Relaxed surfaces of Sc3SnO (P4/mbm)

Miller indices refer to the conventional cell with roughly a = 6.2 Å, c = 4.6 Å. A slab's termination, or an adsorbate's site, needn't be the most stable one. Unless it was free, the lattice is the bulk crystal's, which may come from another functional.

A (001) slab (4 O, 12 Sc and 4 Sn atoms), relaxed in RPBE with the first 10 atoms held:
20
Lattice="6.2272 0 0 0 6.2272 0 0 0 22.0303" pbc="T T F"
Sn 3.114 0 6.173
Sn 0 3.114 6.173
Sc 0 0 6.273
Sc 3.114 3.114 6.273
O 0 0 8.577
Sc 1.84 1.273 8.577
Sc 4.954 1.84 8.577
O 3.114 3.114 8.577
Sc 1.273 4.387 8.577
Sc 4.387 4.954 8.577
Sc 0 0 10.903
Sc 3.114 3.114 10.903
Sn 3.114 0 11.02
Sn 0 3.114 11.02
Sc 1.647 1.467 13.248
Sc 4.76 1.647 13.248
Sc 1.467 4.581 13.248
Sc 4.581 4.76 13.248
O 0 0 13.335
O 3.114 3.114 13.335

A (001) slab (4 O, 12 Sc and 4 Sn atoms), relaxed in RPBE with the first 10 atoms held:
20
Lattice="6.2272 0 0 0 6.2272 0 0 0 22.0303" pbc="T T F"
O 0 0 6.19
O 3.114 3.114 6.19
Sc 1.696 1.418 6.268
Sc 4.81 1.696 6.268
Sc 1.418 4.531 6.268
Sc 4.531 4.81 6.268
Sc 0 0 8.577
Sn 3.114 0 8.577
Sn 0 3.114 8.577
Sc 3.114 3.114 8.577
O 0 0 10.92
Sc 1.612 1.502 10.879
Sc 4.725 1.612 10.879
O 3.114 3.114 10.92
Sc 1.502 4.615 10.879
Sc 4.615 4.725 10.879
Sc 0 0 13.168
Sn 3.114 0 13.159
Sn 0 3.114 13.159
Sc 3.114 3.114 13.168

A (001) slab with N added as an adsorbate (1 N, 4 O, 12 Sc and 4 Sn atoms), relaxed in RPBE with the first 10 atoms held:
21
Lattice="6.2272 0 0 0 6.2272 0 0 0 22.0303" pbc="T T F"
Sn 3.114 0 6.173
Sn 0 3.114 6.173
Sc 0 0 6.273
Sc 3.114 3.114 6.273
O 0 0 8.577
Sc 1.84 1.273 8.577
Sc 4.954 1.84 8.577
O 3.114 3.114 8.577
Sc 1.273 4.387 8.577
Sc 4.387 4.954 8.577
Sc 3.113 3.112 10.932
Sc 0 6.226 10.933
Sn -0.001 3.113 10.97
Sn 3.113 6.225 11.099
O 3.113 3.112 13.345
O 6.226 6.225 13.346
Sc 1.493 1.618 13.39
Sc 4.774 1.659 13.385
Sc 1.452 4.564 13.385
Sc 4.733 4.605 13.392
N -0.001 3.111 13.942
